Relaxed structures: Fm-3m MgO(100) on P4/nmm PbBrF(001)

2 cells of MgO(100) on 1 of PbBrF(001), with [010] along [100]; the film is strained by −0.2% and −0.2% in the plane and +0.4% along its normal. The learned potential PET-MAD placed the film on the substrate, for up to three pairs of terminations. DFT then relaxed up to 6 Å on each side of the interface, with the rest of the substrate held and the rest of the film rigid, and the same atoms of each slab alone.

The interface (6 Br, 6 F, 18 Mg, 18 O and 6 Pb atoms), relaxed in r2SCAN+rVV10:
54
Lattice="4.1742 0 0 0 4.1742 0 0 0 53.76" pbc="T T F"
Br 2.091 0.005 6.591
Pb 4.17 2.081 7.866
F 0.002 0.003 9.331
F 2.092 2.089 9.328
Pb 2.087 0.002 10.787
Br 0 2.087 11.999
Br 2.087 0 14.259
Pb 0 2.087 15.451
F 0 0 16.904
F 2.087 2.087 16.904
Pb 2.087 0 18.356
Br 0 2.087 19.548
Br 2.087 0 21.808
Pb 0 2.087 23.018
F 0.003 0 24.468
F 2.087 2.09 24.466
Pb 2.09 0.002 25.92
Br 0.003 2.091 27.155
O 4.173 0.011 30.293
O 2.086 2.098 30.293
Mg 4.173 2.098 30.313
Mg 2.086 0.011 30.359
O 2.086 0.011 32.43
Mg 4.173 0.011 32.423
Mg 2.086 2.098 32.423
O 4.173 2.098 32.424
Mg 2.085 0.011 34.535
O 4.173 0.011 34.529
O 2.085 2.098 34.529
Mg 4.173 2.098 34.531
O 2.085 0.011 36.636
Mg 4.172 0.011 36.636
Mg 2.085 2.098 36.636
O 4.172 2.098 36.636
Mg 2.085 0.011 38.736
O 4.172 0.011 38.736
O 2.085 2.098 38.736
Mg 4.172 2.098 38.736
O 2.085 0.011 40.836
Mg 4.172 0.011 40.836
Mg 2.085 2.098 40.836
O 4.172 2.098 40.836
Mg 2.084 0.009 42.939
O 4.171 0.01 42.922
O 2.084 2.097 42.922
Mg 4.171 2.097 42.939
O 2.083 0.009 45.017
Mg 4.171 0.009 45.036
Mg 2.084 2.096 45.036
O 4.17 2.096 45.017
Mg 2.084 0.008 47.126
O 4.171 0.008 47.142
O 2.084 2.095 47.142
Mg 4.171 2.095 47.126

The strained slab of Fm-3m MgO(100) alone (18 Mg and 18 O atoms), relaxed in r2SCAN+rVV10:
36
Lattice="4.1742 0 0 0 4.1742 0 0 0 30.24" pbc="T T F"
O 0 0.014 6.684
Mg 2.087 0.014 6.724
Mg 0 2.101 6.724
O 2.087 2.101 6.684
Mg 0 0.014 8.808
O 2.087 0.014 8.815
O 0 2.101 8.815
Mg 2.087 2.101 8.808
O 0 0.014 10.916
Mg 2.087 0.014 10.916
Mg 0 2.101 10.916
O 2.087 2.101 10.916
Mg 0 0.014 13.02
O 2.087 0.014 13.02
O 0 2.101 13.02
Mg 2.087 2.101 13.02
O 0 0.014 15.12
Mg 2.087 0.014 15.12
Mg 0 2.101 15.12
O 2.087 2.101 15.12
Mg 0 0.014 17.22
O 2.087 0.014 17.22
O 0 2.101 17.22
Mg 2.087 2.101 17.22
Mg 2.086 0.013 19.323
O 4.173 0.013 19.306
O 2.086 2.1 19.306
Mg 4.173 2.1 19.323
O 2.085 0.012 21.401
Mg 4.173 0.012 21.42
Mg 2.086 2.099 21.42
O 4.172 2.099 21.401
Mg 2.086 0.011 23.511
O 4.173 0.011 23.526
O 2.086 2.098 23.526
Mg 4.173 2.098 23.511
